Relaxed structures from a DFT study of Cr on In's site in In3AlAs4 (P-43m)

They can include metastable forms and reference structures, such as a clean host or a free molecule. Learned potentials proposed many of the starting structures, and made any amorphous part.

A periodic cell (Al6As24CrIn17, charge +3), relaxed in r2SCAN+rVV10:
48
Lattice="-5.9727 -5.9727 5.9727 -5.9727 5.9727 5.9727 -5.9727 0 -11.9455" pbc="T T T"
As -7.213 1.62 -7.569
As -10.55 4.565 -7.364
In -8.957 -2.939 -5.988
Al -11.899 -0.02 -5.965
Al -5.911 0.02 -5.987
In -8.954 3.037 -5.962
As -7.37 -1.408 -4.582
As -10.488 1.412 -4.556
As -4.554 1.472 -4.544
As -13.364 4.533 -4.541
As -10.708 -4.346 -4.373
As -13.183 -1.585 -4.368
Cr -11.942 -2.981 -2.979
In -8.95 -0.037 -3.019
In -2.979 0.013 -2.985
In -11.936 2.973 -2.995
In -14.939 -0.03 -2.948
In -5.989 2.973 -2.939
As -10.708 -1.572 -1.585
As -4.534 -1.423 -1.444
As -13.391 1.427 -1.422
As -7.431 1.389 -1.419
As -10.522 4.536 -1.439
In -8.95 -3.012 -0.027
Al -11.995 -0.016 -0.005
Al -5.968 -0.011 -0.005
Al -0.056 0.025 0.013
In -8.951 2.98 0.009
As -7.412 -1.43 1.401
As -10.498 1.379 1.39
As -7.407 4.542 1.442
As -13.384 -1.412 1.463
As -4.567 1.447 1.459
In -5.947 -2.993 2.933
In -2.966 0.014 2.936
In -11.894 2.98 2.94
In -14.94 0.021 3.039
In -8.96 -0.031 2.991
In -6.017 2.974 3.029
As -7.382 -4.494 4.54
As -4.53 -1.412 4.517
As -13.341 1.455 4.518
As -10.506 -1.434 4.574
As -7.415 1.38 4.585
In -8.969 -3.017 5.994
Al -11.953 -0.011 5.977
In -8.971 2.98 5.959
As -10.484 1.388 7.391

A periodic cell (Al6As24CrIn17, charge +3, atomic moments summing to 2 μB), relaxed in r2SCAN+rVV10:
48
Lattice="-5.9727 -5.9727 5.9727 -5.9727 5.9727 5.9727 -5.9727 0 -11.9455" pbc="T T T"
As -7.255 1.559 -7.517
As -10.496 -1.402 -7.4
As -10.545 4.578 -7.348
In -8.964 -2.994 -5.964
Al -5.917 0.029 -6.011
In -8.951 2.982 -5.984
Al -11.914 -0.027 -5.937
As -7.372 -1.403 -4.593
As -10.497 1.423 -4.545
As -4.547 1.466 -4.548
As -10.667 -4.402 -4.42
As -13.232 -1.55 -4.417
Cr -11.951 -2.974 -2.979
In -14.931 -0.042 -2.956
In -8.953 -0.044 -3.015
In -2.986 0.014 -2.987
In -11.938 2.986 -2.991
In -5.992 2.981 -2.967
As -10.655 -1.547 -1.553
As -4.542 -1.422 -1.436
As -13.384 1.432 -1.429
As -7.421 1.393 -1.434
As -10.505 4.539 -1.437
In -8.958 -2.994 -0.036
Al -11.97 -0.024 -0.035
Al -5.969 0.001 -0.001
Al -0.052 0.039 0.039
In -8.945 2.974 -0.003
As -13.389 -1.399 1.43
As -7.401 -1.432 1.408
As -10.507 1.385 1.387
As -7.4 4.547 1.439
As -4.566 1.445 1.451
In -11.909 2.977 2.946
In -5.946 -2.992 2.964
In -14.945 0.032 3.01
In -8.958 -0.022 2.986
In -2.969 0.025 2.959
In -5.998 2.979 3.028
As -7.396 -4.505 4.545
As -13.346 1.446 4.523
As -10.516 -1.429 4.566
As -7.401 1.385 4.585
In -8.961 -2.994 6.003
Al -11.949 0 5.978
In -8.971 2.973 5.971
As -10.49 1.394 7.406
As -7.405 4.538 7.407

A periodic cell (Al6As24CrIn17, charge +1, atomic moments summing to 2 μB), relaxed in r2SCAN+rVV10:
48
Lattice="-5.9727 -5.9727 5.9727 -5.9727 5.9727 5.9727 -5.9727 0 -11.9455" pbc="T T T"
In -8.921 0.031 -8.985
As -7.285 1.545 -7.508
In -8.982 -2.969 -5.969
Al -11.907 -0.016 -5.959
Al -5.939 0.032 -5.994
In -8.933 3.004 -5.978
As -7.396 -1.41 -4.578
As -10.494 1.435 -4.55
As -4.546 1.448 -4.529
As -10.637 -4.418 -4.43
As -13.246 -1.535 -4.442
Cr -11.949 -2.973 -2.979
In -14.909 -0.033 -2.968
In -8.973 -0.032 -3.005
In -2.984 -0.002 -2.988
In -11.942 2.995 -2.987
In -5.987 2.986 -2.96
As -10.641 -1.532 -1.528
As -16.492 -1.405 -1.391
As -4.542 -1.435 -1.44
As -13.391 1.439 -1.422
As -7.426 1.398 -1.431
As -10.51 4.538 -1.42
In -8.973 -3.007 -0.026
Al -11.981 -0.014 -0.013
Al -5.971 -0.007 -0.005
In -8.949 2.974 0.009
As -7.416 -1.438 1.405
As -10.51 1.396 1.406
As -4.555 1.436 1.44
As -7.398 4.534 1.442
As -13.393 -1.406 1.457
In -5.951 -2.99 2.956
In -14.967 0.035 3.01
In -8.957 -0.018 2.986
In -11.934 2.986 2.951
In -5.975 2.987 3.022
As -7.395 -4.525 4.528
As -4.523 -1.408 4.518
As -13.357 1.436 4.532
As -10.499 -1.436 4.568
As -7.399 1.395 4.566
Al -6.004 -5.937 5.997
In -8.941 -3.006 5.995
Al -11.945 -0.008 5.98
In -8.964 2.973 5.96
As -10.484 1.396 7.402
As -7.404 4.535 7.393

A periodic cell (Al6As24CrIn17, charge -1, atomic moments summing to 3.3 μB), relaxed in r2SCAN+rVV10:
48
Lattice="-5.9727 -5.9727 5.9727 -5.9727 5.9727 5.9727 -5.9727 0 -11.9455" pbc="T T T"
In -8.854 0.029 -8.936
As -7.233 1.455 -7.431
In -8.859 2.948 -6.001
In -9.055 -3.024 -5.946
Al -6.017 -0.04 -5.923
As -10.488 1.453 -4.562
As -10.681 -4.513 -4.509
As -7.473 -1.462 -4.51
As -13.193 -1.444 -4.53
As -4.564 1.421 -4.523
Cr -11.952 -2.976 -2.985
In -6.014 -2.987 -2.958
In -14.837 -0.04 -3.033
In -2.983 0.007 -2.986
In -11.942 2.982 -2.985
In -5.986 2.99 -2.962
In -9.05 -0.042 -2.941
As -16.413 -1.459 -1.46
As -10.697 -1.446 -1.446
As -4.548 -1.426 -1.429
As -7.42 1.403 -1.425
As -13.398 1.454 -1.41
As -10.53 4.532 -1.395
In -9.053 -2.95 -0.038
Al -17.868 -0.037 -0.043
Al -11.962 0.036 0.037
Al -5.958 0.011 0.013
In -8.954 2.977 0.007
As -7.418 -1.436 1.406
As -4.478 1.427 1.422
As -7.393 4.543 1.429
As -13.391 -1.402 1.47
As -10.522 1.454 1.464
In -5.952 -2.981 2.962
In -15.031 0.03 2.961
In -8.957 -0.005 2.986
In -5.924 2.987 2.958
As -7.373 -4.552 4.524
As -4.522 -1.399 4.505
As -7.391 1.455 4.506
As -10.499 -1.434 4.568
As -13.434 1.427 4.55
Al -5.954 0.038 5.936
In -8.862 -2.951 6.005
Al -11.959 0.012 5.964
In -8.96 2.977 5.962
As -10.493 1.405 7.398
As -7.382 4.528 7.369

A periodic cell (Al6As24CrIn17, charge -3), relaxed in r2SCAN+rVV10:
48
Lattice="-5.9727 -5.9727 5.9727 -5.9727 5.9727 5.9727 -5.9727 0 -11.9455" pbc="T T T"
As -7.393 -1.418 -10.519
In -8.924 0.024 -8.924
As -10.505 -1.425 -7.393
As -7.341 1.495 -7.431
Al -5.988 0.019 -5.968
In -8.933 2.991 -5.997
Al -11.919 -5.904 -5.938
In -9.005 -3.066 -5.942
Al -11.934 -0.054 -5.903
As -7.433 -1.416 -4.57
As -10.478 1.421 -4.543
As -4.533 1.445 -4.548
As -10.689 -4.371 -4.395
As -13.069 -1.646 -4.358
In -14.814 -0.105 -3.091
In -6 -2.979 -3.025
In -2.981 0.012 -2.984
In -11.93 2.965 -2.988
Cr -12.027 -3.137 -2.914
In -9.033 -0.095 -2.908
As -10.754 -1.657 -1.644
As -13.376 1.41 -1.452
As -7.398 1.441 -1.462
As -16.462 -1.369 -1.413
As -4.558 -1.423 -1.428
As -10.512 4.562 -1.431
In -9.035 -2.933 -0.112
Al -11.922 -0.071 -0.102
Al -5.974 0.05 0.007
In -8.953 2.987 -0.015
As -13.373 -1.395 1.416
As -7.436 -1.411 1.379
As -10.53 1.409 1.39
As -4.524 1.452 1.447
As -7.384 4.547 1.427
In -14.99 0.065 2.912
In -5.98 -2.955 2.974
In -11.928 -2.945 2.987
In -8.945 0.043 2.974
In -5.943 3.01 3.031
As -7.421 -4.517 4.55
As -13.379 1.423 4.532
As -10.47 -1.403 4.572
As -7.38 1.421 4.576
Al -11.927 0.031 5.966
In -8.966 2.993 5.979
In -8.87 -2.889 6.076
As -10.501 1.425 7.43

A periodic cell (Al6As24CrIn17, charge -3, atomic moments summing to 3.4 μB), relaxed in r2SCAN+rVV10:
48
Lattice="-5.9727 -5.9727 5.9727 -5.9727 5.9727 5.9727 -5.9727 0 -11.9455" pbc="T T T"
In -8.874 0.041 -8.898
As -7.237 1.472 -7.457
As -10.487 -1.411 -7.395
In -8.881 2.895 -6.03
In -9.037 -3.076 -5.923
Al -6.018 -0.031 -5.95
As -13.365 4.536 -4.551
As -10.692 -4.487 -4.482
As -13.25 -1.452 -4.511
As -7.453 -1.471 -4.526
As -10.488 1.423 -4.55
As -4.547 1.402 -4.543
In -6.013 -2.986 -2.955
Cr -11.957 -2.937 -2.982
In -2.985 -0.015 -2.988
In -11.93 2.966 -2.983
In -9.007 -0.043 -2.922
As -10.639 -1.463 -1.463
As -16.432 -1.462 -1.444
As -4.563 -1.416 -1.417
As -13.388 1.43 -1.421
As -7.39 1.449 -1.427
As -10.517 4.553 -1.413
In -9.033 -2.936 -0.045
Al -17.875 -0.029 -0.014
Al -11.939 0.007 0.002
Al -5.969 0.025 0.022
In -8.968 2.995 0.008
As -13.407 -1.413 1.42
As -7.404 -1.438 1.42
As -4.48 1.422 1.428
As -7.381 4.546 1.426
As -10.524 1.44 1.46
In -15.013 0.052 2.911
In -11.943 -2.955 2.953
In -5.954 -2.966 3.008
In -8.956 -0.016 2.99
In -5.922 2.988 2.961
As -7.39 -4.569 4.54
As -13.433 1.417 4.545
As -7.386 1.444 4.514
As -10.52 -1.433 4.562
In -8.879 -2.935 6.011
Al -11.954 0.018 5.955
Al -5.971 0.014 5.97
In -8.945 2.997 5.958
As -10.52 1.442 7.392
In -8.904 -0.033 8.9

A periodic cell (Al6As24CrIn17, charge -2, atomic moments summing to 3.8 μB), relaxed in r2SCAN+rVV10:
48
Lattice="-5.9727 -5.9727 5.9727 -5.9727 5.9727 5.9727 -5.9727 0 -11.9455" pbc="T T T"
In -8.89 0.022 -8.9
As -7.27 1.474 -7.467
As -10.503 -1.422 -7.397
Al -6.034 -0.011 -5.965
In -8.886 2.917 -6.021
In -9.027 -3.055 -5.928
As -10.501 1.435 -4.552
As -10.643 -4.498 -4.48
As -13.258 -1.471 -4.509
As -7.454 -1.448 -4.523
As -4.551 1.416 -4.546
Cr -11.943 -2.958 -2.987
In -6.012 -2.981 -2.964
In -14.859 -0.039 -3.042
In -2.986 0.006 -2.987
In -11.943 2.976 -2.986
In -9.027 -0.039 -2.933
As -10.629 -1.469 -1.464
As -16.432 -1.447 -1.449
As -4.549 -1.426 -1.421
As -13.383 1.434 -1.421
As -7.4 1.425 -1.433
As -10.525 4.547 -1.417
In -9.022 -2.936 -0.036
Al -17.855 -0.013 -0.005
Al -11.925 0 -0.003
Al -5.962 0.019 0.02
In -8.963 2.983 -0.006
As -13.383 -1.425 1.425
As -7.404 -1.43 1.428
As -4.488 1.425 1.43
As -7.395 4.545 1.423
As -10.526 1.453 1.454
In -14.997 0.021 2.926
In -11.949 -2.978 2.978
In -5.963 -2.978 2.997
In -8.957 0.01 2.987
In -5.928 2.993 2.965
As -7.389 -4.559 4.546
As -10.511 -1.428 4.549
As -13.426 1.424 4.544
As -7.386 1.453 4.52
In -8.891 -2.938 6.005
Al -11.955 0.019 5.958
Al -5.988 0.001 5.979
In -8.953 2.983 5.975
As -10.514 1.427 7.405
As -7.391 4.544 7.391

A periodic cell (Al6As24CrIn17, atomic moments summing to 2.7 μB), relaxed in r2SCAN+rVV10:
48
Lattice="-5.9727 -5.9727 5.9727 -5.9727 5.9727 5.9727 -5.9727 0 -11.9455" pbc="T T T"
In -8.863 0.075 -8.971
As -7.283 1.578 -7.452
In -8.978 -2.992 -6.01
Al -11.913 -0.034 -5.968
Al -5.986 0.042 -5.966
In -8.937 2.98 -5.945
As -10.641 -4.451 -4.56
As -7.432 -1.422 -4.563
As -13.22 -1.564 -4.483
As -10.51 1.419 -4.534
As -4.559 1.441 -4.51
Cr -11.867 -3.004 -2.983
In -5.988 -2.973 -2.991
In -14.853 -0.08 -3.006
In -9.036 -0.08 -2.961
In -2.988 -0.009 -2.992
In -11.945 2.995 -2.987
In -6.012 2.987 -2.956
As -16.458 -1.451 -1.436
As -10.682 -1.504 -1.421
As -4.541 -1.436 -1.425
As -13.374 1.422 -1.433
As -7.445 1.383 -1.432
As -10.537 4.56 -1.411
In -8.996 -2.975 0.006
Al -11.976 0.009 0.045
Al -5.968 0 0.002
In -8.962 2.985 -0.008
As -7.405 -1.428 1.424
As -10.515 1.438 1.44
As -4.521 1.435 1.418
As -7.398 4.53 1.43
As -13.422 -1.39 1.488
In -5.931 -2.984 2.956
In -8.958 -0.002 2.993
In -15.025 0.076 2.986
In -5.959 2.969 2.99
As -7.388 -4.536 4.501
As -4.495 -1.387 4.492
As -13.398 1.447 4.547
As -10.512 -1.432 4.557
As -7.389 1.406 4.564
In -8.916 -2.985 5.971
Al -11.953 0.004 5.972
In -8.955 2.976 5.978
As -10.473 1.384 7.408
As -7.38 4.552 7.377
Al -11.934 0.001 11.894

A periodic cell (Al6As24CrIn17, charge +2, atomic moments summing to 1.4 μB), relaxed in r2SCAN+rVV10:
48
Lattice="-5.9727 -5.9727 5.9727 -5.9727 5.9727 5.9727 -5.9727 0 -11.9455" pbc="T T T"
As -7.25 1.555 -7.516
As -10.497 -1.414 -7.418
As -10.536 4.566 -7.362
In -8.957 -2.972 -5.967
Al -11.904 -0.022 -5.956
Al -5.92 0.025 -5.999
In -8.947 3.002 -5.987
As -7.373 -1.412 -4.586
As -10.488 1.417 -4.552
As -4.542 1.458 -4.545
As -13.368 4.535 -4.545
As -10.661 -4.407 -4.429
As -13.226 -1.55 -4.429
Cr -11.947 -2.978 -2.983
In -14.922 -0.042 -2.964
In -8.957 -0.043 -3.014
In -2.98 0.002 -2.99
In -11.936 2.975 -2.993
In -5.985 2.977 -2.965
As -10.653 -1.546 -1.549
As -4.536 -1.429 -1.436
As -13.387 1.424 -1.428
As -7.418 1.389 -1.433
As -10.507 4.535 -1.436
In -8.958 -3.004 -0.034
Al -11.97 -0.019 -0.022
Al -5.965 -0.008 -0.001
In -8.943 2.967 -0.001
As -13.381 -1.41 1.44
As -7.405 -1.439 1.403
As -10.505 1.387 1.397
As -4.558 1.438 1.449
As -7.396 4.537 1.434
In -11.914 2.985 2.949
In -5.945 -2.993 2.956
In -14.948 0.027 3.002
In -8.954 -0.021 2.984
In -2.959 0.022 2.96
In -5.988 2.983 3.021
As -7.392 -4.512 4.537
As -13.348 1.44 4.518
As -10.504 -1.435 4.563
As -7.395 1.384 4.571
Al -6.012 -5.937 5.996
In -8.955 -3.005 5.993
Al -11.947 -0.009 5.971
In -8.964 2.968 5.963
As -10.488 1.389 7.397

A periodic cell (Al12As48CrIn35, charge +1, atomic moments summing to 2.1 μB), relaxed in r2SCAN+rVV10:
96
Lattice="5.9727 11.9455 5.9727 5.9727 5.9727 -11.9455 -5.9727 11.9455 -5.9727" pbc="T T T"
As 1.308 19.449 -16.394
In 2.958 17.948 -14.921
As 4.555 13.356 -13.359
As 1.429 16.481 -13.377
As 4.516 25.3 -13.369
In -2.98 14.933 -11.95
Al 0.024 17.938 -11.965
In 2.963 20.898 -11.962
Al 5.945 5.993 -11.928
In 3.01 8.951 -11.924
Al 0.002 11.941 -11.939
In 2.998 14.931 -11.941
Al 5.968 17.928 -11.943
Al 5.966 23.884 -11.946
As 1.447 13.359 -10.511
As 7.399 13.389 -10.513
As -1.415 16.504 -10.539
As 4.542 16.502 -10.516
As 1.423 19.354 -10.508
As 4.525 22.464 -10.526
As 7.395 25.315 -10.517
As 4.656 10.424 -10.419
In 3.011 6.007 -8.973
In -0.011 8.966 -8.957
Cr 5.971 8.966 -8.958
In 8.929 11.927 -8.969
In 0.003 14.936 -8.953
In 5.972 14.949 -8.957
In 2.99 17.928 -8.953
In 8.949 17.928 -8.964
In 5.973 20.909 -8.956
In 2.98 23.893 -8.957
In 5.969 26.87 -8.961
In 3.011 11.929 -8.941
As 4.658 7.506 -7.497
As 7.285 10.421 -7.494
As 1.418 10.524 -7.4
As -1.457 13.382 -7.387
As 4.544 13.389 -7.4
As 1.422 16.503 -7.397
As 7.401 16.502 -7.399
As 4.543 19.359 -7.394
As 1.426 22.468 -7.396
As 7.423 22.466 -7.385
As 4.548 25.315 -7.4
Al 0.006 5.979 -5.986
In 3.007 8.981 -5.996
Al 5.947 11.931 -5.99
Al -0.01 11.956 -5.965
In 2.979 14.944 -5.969
In 8.945 14.931 -5.976
Al -0.005 17.93 -5.964
Al 5.973 17.926 -5.974
In 2.981 20.912 -5.966
In -3.012 14.951 -5.949
As 1.445 7.411 -4.565
As 7.396 13.353 -4.564
As -1.455 10.533 -4.537
As 4.542 10.52 -4.537
As 1.426 13.38 -4.545
As -1.432 16.492 -4.538
As 4.546 16.5 -4.547
As 10.512 16.485 -4.542
As 1.422 19.359 -4.532
As 7.398 19.359 -4.539
As 4.537 22.471 -4.538
In -2.979 5.976 -2.991
In 3 5.983 -2.994
In 0.004 8.967 -2.985
In 5.972 8.966 -2.976
In 2.985 11.962 -2.983
In 0.004 14.939 -2.984
In 5.982 14.94 -3.003
In 2.984 17.924 -2.985
In -0.023 20.906 -2.973
In 2.97 23.893 -2.984
As 1.431 4.549 -1.44
As 4.541 7.409 -1.423
As 1.426 10.528 -1.425
As -1.433 13.384 -1.433
As 4.555 13.389 -1.433
As 1.429 16.496 -1.428
As 7.428 16.508 -1.441
As 4.54 19.354 -1.428
As 1.41 22.479 -1.406
Al 0.027 5.959 0.018
In 2.99 8.973 0.003
Al 5.973 11.953 -0.002
In 2.99 14.942 -0.005
In 2.976 20.905 0
As 4.546 10.531 1.433
As 1.426 13.388 1.424
As 7.401 13.382 1.424
As 4.552 16.501 1.418
In 5.972 14.939 2.975
As 4.544 13.384 4.535

A periodic cell (Al12As48CrIn35, charge -1, atomic moments summing to 3.3 μB), relaxed in r2SCAN+rVV10:
96
Lattice="5.9727 11.9455 5.9727 5.9727 5.9727 -11.9455 -5.9727 11.9455 -5.9727" pbc="T T T"
As 1.263 19.374 -16.468
In 2.904 17.963 -14.979
In 0.005 14.937 -14.935
As 1.431 16.486 -13.367
As 4.481 19.36 -13.383
As 4.507 25.294 -13.385
Al 5.93 17.939 -11.957
In 2.899 20.948 -11.983
In 3.075 9.002 -11.906
Al 0.021 11.941 -11.941
In -2.976 14.933 -11.944
In 2.986 14.928 -11.95
Al -0.004 17.892 -11.919
Al 5.957 23.891 -11.949
As 4.705 10.496 -10.49
As 1.454 13.353 -10.501
As 7.387 13.387 -10.522
As -1.418 16.462 -10.488
As 4.531 16.498 -10.511
As 1.427 19.34 -10.502
As 7.379 19.355 -10.529
As 4.523 22.456 -10.532
In 0.043 8.963 -8.954
Cr 5.977 8.961 -8.959
In -2.978 11.938 -8.961
In 3.071 11.906 -8.993
In 5.965 14.94 -8.954
In 8.945 17.933 -8.968
In 5.969 20.919 -8.954
In 2.992 23.896 -8.955
In 3.086 6.024 -8.923
In 8.861 11.903 -8.921
In 0.005 14.898 -8.935
In 2.984 17.929 -8.938
As 4.717 7.435 -7.424
As 1.481 10.518 -7.4
As 7.231 10.495 -7.418
As -1.447 13.367 -7.373
As 4.541 13.388 -7.385
As 1.412 16.495 -7.388
As 7.402 16.497 -7.397
As 4.558 19.35 -7.382
As 1.429 22.463 -7.396
As 7.427 22.455 -7.389
As 4.56 25.315 -7.396
Al 0.02 5.982 -5.971
In 3.075 8.927 -6.017
In -2.979 8.96 -5.981
Al 0.017 11.936 -5.983
In 2.985 14.947 -5.965
In 8.958 14.931 -5.967
Al -0.041 17.903 -5.962
In 2.985 20.905 -5.962
Al 5.977 11.975 -5.938
In -3.068 14.889 -5.933
Al 6.008 17.939 -5.949
As 1.454 7.425 -4.563
As -1.447 10.548 -4.553
As 10.525 16.485 -4.559
As 1.414 19.331 -4.553
As 4.54 10.533 -4.529
As 1.418 13.387 -4.54
As 7.401 13.401 -4.512
As -1.492 16.486 -4.537
As 4.555 16.508 -4.539
As 7.465 19.36 -4.533
As 4.562 22.456 -4.54
In 0.002 2.989 -2.986
In -2.985 5.979 -2.992
In 2.984 5.971 -2.993
In 0.003 8.988 -3.019
In 5.967 8.96 -2.984
In 2.978 11.959 -2.981
In -0.042 14.934 -2.99
In 5.989 14.971 -2.961
In 2.984 17.926 -2.981
In -0.029 20.877 -2.999
As -1.424 7.43 -1.461
As 1.425 22.428 -1.463
As 1.428 4.552 -1.434
As 4.529 7.408 -1.425
As 1.408 10.539 -1.425
As 4.548 13.39 -1.426
As 1.412 16.489 -1.437
As 7.444 16.526 -1.426
As 4.561 19.352 -1.433
Al -0.011 5.998 -0.028
In 2.969 8.972 0.001
Al 5.974 11.95 0.001
In 2.979 14.942 -0.001
Al 0.014 23.863 -0.033
As 4.537 10.525 1.423
As 7.407 13.374 1.428
As 4.552 16.497 1.42
As 1.425 19.345 1.417
As 4.545 13.366 4.532

A periodic cell (Al12As48CrIn35, atomic moments summing to 2.7 μB), relaxed in r2SCAN+rVV10:
96
Lattice="5.9727 11.9455 5.9727 5.9727 5.9727 -11.9455 -5.9727 11.9455 -5.9727" pbc="T T T"
As 1.268 19.385 -16.492
In 2.913 17.972 -14.959
As 4.551 13.361 -13.363
As 1.424 16.493 -13.377
As 4.5 19.361 -13.381
As 4.505 25.296 -13.376
Al 5.938 17.929 -11.953
Al 0.009 17.958 -11.973
In 2.944 20.929 -11.953
In 3.031 8.962 -11.925
Al 0.014 11.941 -11.941
Al 5.973 11.911 -11.927
In 2.984 14.931 -11.95
Al 5.96 23.891 -11.947
As 1.458 13.349 -10.505
As 7.384 13.367 -10.51
As -1.412 16.511 -10.54
As 4.53 16.494 -10.513
As 1.423 19.355 -10.501
As 7.378 19.357 -10.533
As 4.531 22.466 -10.517
As 4.668 10.397 -10.424
In 3.054 6.039 -8.965
In 0.01 8.964 -8.962
Cr 6.092 8.972 -8.958
In 3.046 11.899 -8.961
In 0.002 14.925 -8.967
In 5.958 14.931 -8.955
In 5.971 20.911 -8.95
In 5.968 26.886 -8.968
In 8.886 11.902 -8.93
In 2.976 17.917 -8.945
In 2.989 23.902 -8.945
As 4.675 7.531 -7.499
As 1.434 10.524 -7.4
As 7.249 10.488 -7.39
As -1.452 13.378 -7.398
As 4.542 13.375 -7.385
As 1.408 16.486 -7.392
As 7.391 16.493 -7.406
As 4.541 19.35 -7.394
As 1.425 22.468 -7.396
As 7.428 22.461 -7.39
As 4.56 25.324 -7.393
In 2.994 3 -5.98
Al 0.013 5.992 -5.981
In 3.033 8.972 -6.004
Al -0.009 11.95 -5.975
In -3.037 14.916 -5.96
In 2.976 14.931 -5.967
In 8.947 14.936 -5.972
Al -0.03 17.906 -5.962
Al 5.976 17.922 -5.968
In 2.978 20.906 -5.967
Al 5.965 11.978 -5.918
As 1.444 7.431 -4.564
As 10.516 16.492 -4.561
As 1.413 19.338 -4.551
As -1.463 10.546 -4.541
As 4.533 10.534 -4.519
As 1.412 13.38 -4.538
As 7.403 13.403 -4.509
As -1.474 16.482 -4.536
As 4.539 16.497 -4.545
As 7.413 19.355 -4.549
As 4.547 22.463 -4.547
In -2.983 5.982 -2.996
In 2.985 5.98 -3.003
In -0.011 8.975 -2.993
In 5.962 8.965 -2.974
In 2.972 11.963 -2.97
In -0.024 14.938 -2.984
In 5.986 14.977 -2.967
In 2.979 17.925 -2.986
In -0.035 20.88 -2.999
In 2.977 23.888 -2.998
As 1.416 22.439 -1.461
As 1.425 4.548 -1.447
As 4.53 7.399 -1.425
As 1.408 10.526 -1.419
As 4.548 13.397 -1.428
As 1.415 16.495 -1.433
As 7.446 16.543 -1.436
As 4.544 19.356 -1.434
In 2.967 8.954 0.001
Al 5.967 11.951 -0.003
In 2.979 14.944 -0.003
In 2.981 20.911 -0.009
As 4.532 10.517 1.416
As 7.402 13.383 1.415
As 4.55 16.506 1.412
As 1.421 19.351 1.421
In 2.961 11.946 2.962
In 5.965 14.934 2.971
As 4.529 13.367 4.51
Al 5.956 11.922 5.922

A periodic cell (Al6As24CrIn17, atomic moments summing to 2.7 μB), relaxed in r2SCAN+rVV10:
48
Lattice="-5.9727 -5.9727 5.9727 -5.9727 5.9727 5.9727 -5.9727 0 -11.9455" pbc="T T T"
As -7.383 -1.412 -10.528
In -8.87 0.07 -8.95
As -7.275 1.506 -7.379
Al -11.934 -5.932 -5.975
In -8.985 -2.996 -5.987
Al -5.981 -0.006 -5.92
In -8.939 2.979 -5.947
As -13.213 -1.494 -4.565
As -10.644 -4.397 -4.483
As -7.429 -1.453 -4.533
As -10.513 1.423 -4.54
As -4.555 1.436 -4.506
Cr -12.046 -2.994 -2.987
In -14.853 -0.075 -3.018
In -9.036 -0.081 -2.97
In -2.985 -0.007 -2.98
In -11.946 2.992 -2.985
In -6.01 2.989 -2.96
As -10.668 -1.556 -1.488
As -16.457 -1.414 -1.414
As -4.548 -1.442 -1.429
As -13.385 1.422 -1.435
As -7.445 1.385 -1.44
As -10.533 4.554 -1.41
In -9.004 -2.985 -0.007
Al -11.981 -0.032 -0.004
Al -5.968 0.005 0.001
In -8.964 2.974 -0.007
As -7.407 -1.438 1.411
As -10.527 1.405 1.411
As -4.516 1.443 1.426
As -7.406 4.535 1.427
As -13.425 -1.392 1.48
In -5.934 -2.984 2.957
In -8.957 -0.006 2.977
In -15.022 0.075 2.994
In -11.959 2.964 2.986
In -5.95 3.003 2.986
As -7.385 -4.531 4.514
As -10.516 -1.425 4.548
As -4.5 -1.398 4.497
As -7.399 1.443 4.523
As -13.393 1.43 4.559
Al -5.944 0.018 5.925
In -8.923 -2.974 5.963
Al -11.949 -0.001 5.977
In -8.951 2.985 5.977
As -10.473 1.39 7.406

A periodic cell (Al6As24CrIn17, charge +1, net moment 2 μB), relaxed in HSE06:
48
Lattice="-5.9727 -5.9727 5.9727 -5.9727 5.9727 5.9727 -5.9727 0 -11.9455" pbc="T T T"
In -8.925 0.029 -8.989
As -7.303 1.526 -7.49
In -8.979 -2.965 -5.967
Al -11.904 -0.008 -5.964
Al -5.933 0.028 -5.99
In -8.935 3.01 -5.98
As -7.396 -1.41 -4.574
As -13.26 -1.523 -4.459
As -10.49 1.439 -4.549
As -4.542 1.45 -4.527
As -10.621 -4.435 -4.447
Cr -11.95 -2.978 -2.978
In -14.91 -0.03 -2.966
In -8.972 -0.029 -3.007
In -2.984 -0.003 -2.987
In -11.942 2.992 -2.987
In -5.985 2.988 -2.962
As -10.629 -1.519 -1.513
As -16.493 -1.405 -1.396
As -4.54 -1.439 -1.44
As -13.395 1.443 -1.422
As -7.427 1.402 -1.436
As -10.507 4.534 -1.424
In -8.97 -3.01 -0.024
Al -11.984 -0.007 -0.008
Al -5.974 -0.008 -0.008
Al -0.037 0.032 0.02
In -8.95 2.973 0.008
As -7.417 -1.441 1.406
As -10.509 1.4 1.413
As -4.556 1.435 1.438
As -7.401 4.533 1.442
As -13.396 -1.407 1.457
In -5.952 -2.987 2.959
In -14.963 0.034 3.014
In -8.956 -0.02 2.986
In -11.936 2.986 2.955
In -5.974 2.988 3.017
As -7.397 -4.523 4.525
As -4.52 -1.409 4.519
As -13.356 1.435 4.534
As -10.498 -1.438 4.565
As -7.4 1.4 4.559
In -8.943 -3.01 5.992
Al -11.942 -0.008 5.983
In -8.963 2.972 5.961
As -10.484 1.401 7.407
As -7.406 4.532 7.397

A periodic cell (Al6As24CrIn17, net moment 3 μB), relaxed in HSE06:
48
Lattice="-5.9727 -5.9727 5.9727 -5.9727 5.9727 5.9727 -5.9727 0 -11.9455" pbc="T T T"
In -8.87 0.074 -8.97
As -10.462 -1.393 -7.45
As -7.287 1.565 -7.448
In -8.978 -2.992 -6
Al -11.908 -0.028 -5.971
Al -5.981 0.036 -5.965
In -8.935 2.985 -5.959
As -10.639 -4.472 -4.574
As -7.438 -1.417 -4.554
As -13.228 -1.559 -4.497
As -10.5 1.424 -4.537
As -4.556 1.444 -4.513
Cr -11.852 -3 -2.981
In -5.994 -2.969 -2.986
In -14.851 -0.08 -3.007
In -9.037 -0.073 -2.953
In -2.988 -0.007 -2.994
In -11.942 2.992 -2.989
In -6.008 2.989 -2.958
As -10.674 -1.489 -1.398
As -16.461 -1.45 -1.444
As -4.539 -1.436 -1.428
As -13.379 1.427 -1.435
As -7.445 1.394 -1.434
As -10.531 4.559 -1.42
In -8.993 -2.975 0.007
Al -5.972 -0.001 -0.003
In -8.967 2.986 -0.005
Al -11.978 0.022 0.052
As -7.404 -1.431 1.427
As -4.524 1.431 1.416
As -7.401 4.527 1.432
As -13.42 -1.398 1.482
As -10.516 1.445 1.453
In -5.931 -2.983 2.961
In -8.96 -0.006 2.994
In -15.019 0.072 2.977
In -5.958 2.966 2.986
As -7.39 -4.535 4.501
As -13.403 1.445 4.545
As -10.511 -1.436 4.56
As -7.392 1.408 4.557
In -8.918 -2.991 5.972
Al -11.952 0.005 5.975
In -8.955 2.975 5.976
As -10.47 1.387 7.414
As -7.388 4.547 7.385
Al -11.943 -0.009 11.892
